Relaxed crystal structures

P2S3 (P21), relaxed in r2SCAN+rVV10:
{"group": "P2_1", "cell": {"a": 10.608, "b": 4.476, "c": 5.47, "beta": 114.35}, "sites": [["P", "2a", 0.8704, 0.623, 0.8634], ["P", "2a", 0.572, 0.6194, 0.8603], ["S", "2a", 0.9858, 0.9479, 0.7595], ["S", "2a", 0.4104, 0.939, 0.763], ["S", "2a", 0.7555, 0.8881, 0.0284]]}

P2S3 (C2), relaxed in r2SCAN+rVV10:
{"group": "C2", "cell": {"a": 11.352, "b": 4.378, "c": 10.801, "beta": 120.44}, "sites": [["P", "4c", 0.1919, 0, 0.3618], ["P", "4c", 0.1941, 0.9956, 0.0781], ["S", "4c", 0.1232, 0.671, 0.9087], ["S", "4c", 0.1252, 0.6763, 0.4593], ["S", "4c", 0.2082, 0.2359, 0.7271]]}

P2S3 (Pnn2), relaxed in r2SCAN+rVV10:
{"group": "Pnn2", "cell": {"a": 10.805, "b": 9.728, "c": 4.358}, "sites": [["P", "4c", 0.4806, 0.1876, 0.624], ["P", "4c", 0.7637, 0.2017, 0.6191], ["S", "4c", 0.8954, 0.1314, 0.9437], ["S", "4c", 0.3488, 0.1137, 0.9489], ["S", "4c", 0.6194, 0.2957, 0.884]]}

P2S3 (P2/c), relaxed in r2SCAN+rVV10:
{"group": "P2/c", "cell": {"a": 10.792, "b": 4.365, "c": 19.345, "beta": 89.37}, "sites": [["P", "4g", 0.4831, 0.631, 0.0918], ["P", "4g", 0.7667, 0.6297, 0.0989], ["P", "4g", 0.9814, 0.1337, 0.1562], ["P", "4g", 0.2663, 0.1263, 0.1493], ["S", "4g", 0.8999, 0.9537, 0.0646], ["S", "4g", 0.3494, 0.9522, 0.0557], ["S", "4g", 0.1226, 0.3934, 0.1026], ["S", "4g", 0.398, 0.4513, 0.1834], ["S", "4g", 0.8482, 0.4578, 0.1922], ["S", "4g", 0.6208, 0.8936, 0.1457]]}

P2S3 (P21/c), relaxed in r2SCAN+rVV10:
{"group": "P2_1/n", "cell": {"a": 10.793, "b": 29.068, "c": 4.364, "beta": 89.79}, "sites": [["P", "4e", 0.4846, 0.061, 0.6271], ["P", "4e", 0.7689, 0.0654, 0.6266], ["P", "4e", 0.9842, 0.1042, 0.1286], ["P", "4e", 0.2695, 0.0999, 0.1236], ["P", "4e", 0.0235, 0.2293, 0.1718], ["P", "4e", 0.7411, 0.2347, 0.1644], ["S", "4e", 0.9017, 0.043, 0.9499], ["S", "4e", 0.3494, 0.0374, 0.9484], ["S", "4e", 0.1242, 0.0689, 0.3901], ["S", "4e", 0.4024, 0.1222, 0.4476], ["S", "4e", 0.8508, 0.1278, 0.4534], ["S", "4e", 0.6234, 0.0963, 0.8913], ["S", "4e", 0.6102, 0.2106, 0.4902], ["S", "4e", 0.154, 0.2039, 0.4962], ["S", "4e", 0.3849, 0.2337, 0.9288]]}

P2O3 (P21/c), relaxed in r2SCAN+rVV10:
{"group": "P2_1/n", "cell": {"a": 7.71, "b": 8.171, "c": 4.437, "beta": 90.83}, "sites": [["P", "4e", 0.4308, 0.1445, 0.7047], ["P", "4e", 0.8195, 0.1277, 0.7059], ["O", "4e", 0.3248, 0.203, -0.0038], ["O", "4e", 0.9321, 0.1867, -0.0024], ["O", "4e", 0.6269, 0.1672, 0.8474]]}

P2O3 (P21/c), relaxed in r2SCAN+rVV10:
{"group": "P2_1/n", "cell": {"a": 4.999, "b": 12.844, "c": 4.445, "beta": 91.91}, "sites": [["P", "4e", 0.2146, 0.1114, 0.0371], ["P", "4e", 0.3215, 0.3479, 0.0215], ["O", "4e", 0.3728, 0.2214, 0.0714], ["O", "4e", 0.6064, 0.3862, 0.1866], ["O", "4e", 0.9202, 0.1411, 0.1789]]}
